Relaxed structures: Pm-3m ZrIr3(111) on Fdd2 PtF4(010)

1 cell of ZrIr3(111) on 1 of PtF4(010), with [1-10] along [101]; the film is strained by −0.8% and −4.4% in the plane and +1.3% along its normal. The learned potential PET-MAD placed the film on the substrate, for up to three pairs of terminations. DFT then relaxed up to 6 Å on each side of the interface, with the rest of the substrate held and the rest of the film rigid, and the same atoms of each slab alone.

The interface (32 F, 18 Ir, 8 Pt and 6 Zr atoms), relaxed in r2SCAN+rVV10:
64
Lattice="5.3833 0 0 2.5392 4.7468 0 0 0 46.08" pbc="T T F"
F 4.389 0.102 6.568
F 1.577 0.105 7.26
Pt 5.345 0.374 8.157
F 2.269 3.351 8.701
F 3.581 0.845 9.043
F 4.91 3.162 9.692
F 0.951 0.809 9.851
Pt 2.667 0.053 10.59
F 6.837 4.2 11.315
F 2.901 1.873 11.451
F 5.554 1.864 12.218
F 4.185 4.224 12.171
Pt 3.946 2.399 13.026
F 3.625 0.72 13.829
F 2.211 3.076 13.839
F 0.933 0.72 14.622
F 4.902 3.076 14.612
Pt 6.638 2.399 15.425
F 2.887 1.89 16.228
F 6.859 4.248 16.238
F 5.59 1.875 17.011
F 4.156 4.263 17.021
Pt 5.368 0.025 17.824
F 3.633 0.702 18.637
F 2.203 3.093 18.627
F 0.941 0.702 19.41
F 4.894 3.093 19.42
Pt 2.677 0.025 20.223
F 2.88 1.83 21.127
F 6.818 4.252 21.052
F 5.639 1.825 21.768
F 4.168 4.223 21.786
Pt 4.053 2.388 22.615
F 3.871 0.757 23.54
F 2.446 3.067 23.627
F 5.21 3.148 23.996
Pt 1.253 2.184 24.955
F 3.71 3.846 25.845
F 2.722 1.332 25.995
F 5.188 1.388 26.072
Zr 3.9 2.71 27.394
Ir 2.611 0.398 28.195
Ir 5.334 0.397 28.206
Ir 6.596 2.798 28.189
Ir 3.976 1.283 30.342
Ir 2.592 3.605 30.328
Ir 5.227 3.617 30.329
Zr 1.285 1.253 30.441
Zr 6.599 4.421 32.631
Ir 2.635 2.049 32.677
Ir 5.32 2.055 32.681
Ir 3.909 4.409 32.672
Ir 2.71 0.474 34.975
Ir 5.403 0.476 34.975
Zr 3.98 2.848 34.976
Ir 6.671 2.848 34.976
Zr 1.361 1.282 37.282
Ir 4.051 1.274 37.27
Ir 2.627 3.653 37.27
Ir 5.321 3.653 37.267
Ir 2.706 2.081 39.526
Ir 5.408 2.087 39.514
Ir 3.985 4.463 39.513
Zr 6.675 4.461 39.537

The slab of Fdd2 PtF4(010) alone (32 F and 8 Pt atoms), relaxed in r2SCAN+rVV10:
40
Lattice="5.3833 0 0 2.5392 4.7468 0 0 0 33.6" pbc="T T F"
F 4.389 0.102 7.013
F 1.577 0.105 7.704
Pt 5.345 0.374 8.601
F 2.269 3.351 9.146
F 3.581 0.845 9.488
F 4.91 3.162 10.136
F 0.951 0.809 10.296
Pt 2.667 0.053 11.034
F 6.837 4.2 11.76
F 2.901 1.873 11.896
F 4.185 4.224 12.615
F 5.554 1.864 12.662
Pt 3.946 2.399 13.471
F 3.625 0.72 14.274
F 2.211 3.076 14.284
F 0.933 0.72 15.067
F 4.902 3.076 15.057
Pt 6.638 2.399 15.87
F 2.887 1.89 16.672
F 6.859 4.248 16.683
F 5.59 1.875 17.456
F 4.156 4.263 17.466
Pt 5.368 0.025 18.268
F 3.633 0.702 19.081
F 2.203 3.093 19.071
F 0.941 0.702 19.854
F 4.894 3.093 19.865
Pt 2.677 0.025 20.667
F 2.955 1.861 21.475
F 6.827 4.249 21.46
F 4.238 4.2 22.284
F 5.564 1.694 22.544
Pt 3.911 2.406 23.128
F 2.117 3.12 23.586
F 3.3 0.738 23.932
F 4.769 2.985 24.791
Pt 6.562 4.001 25.142
F 0.208 0.212 25.464
F 1.706 2.537 26.161
F 3.092 0.092 26.526

The strained slab of Pm-3m ZrIr3(111) alone (18 Ir and 6 Zr atoms), relaxed in r2SCAN+rVV10:
24
Lattice="5.3833 0 0 2.5392 4.7468 0 0 0 25.6" pbc="T T F"
Zr 3.896 2.808 6.955
Ir 2.588 0.449 7.104
Ir 5.305 0.428 7.119
Ir 6.581 2.769 7.104
Ir 3.965 1.263 9.325
Ir 2.565 3.599 9.325
Ir 5.23 3.609 9.314
Zr 1.274 1.238 9.367
Ir 2.621 2.045 11.637
Ir 5.309 2.051 11.638
Ir 3.894 4.414 11.638
Zr 6.585 4.42 11.636
Ir 2.695 0.477 13.944
Ir 5.388 0.479 13.944
Zr 3.965 2.851 13.944
Ir 6.656 2.851 13.944
Ir 4.036 1.277 16.238
Ir 2.612 3.656 16.238
Ir 5.306 3.656 16.235
Zr 1.346 1.285 16.25
Ir 2.691 2.083 18.495
Ir 5.393 2.09 18.482
Ir 3.97 4.466 18.481
Zr 6.66 4.464 18.505
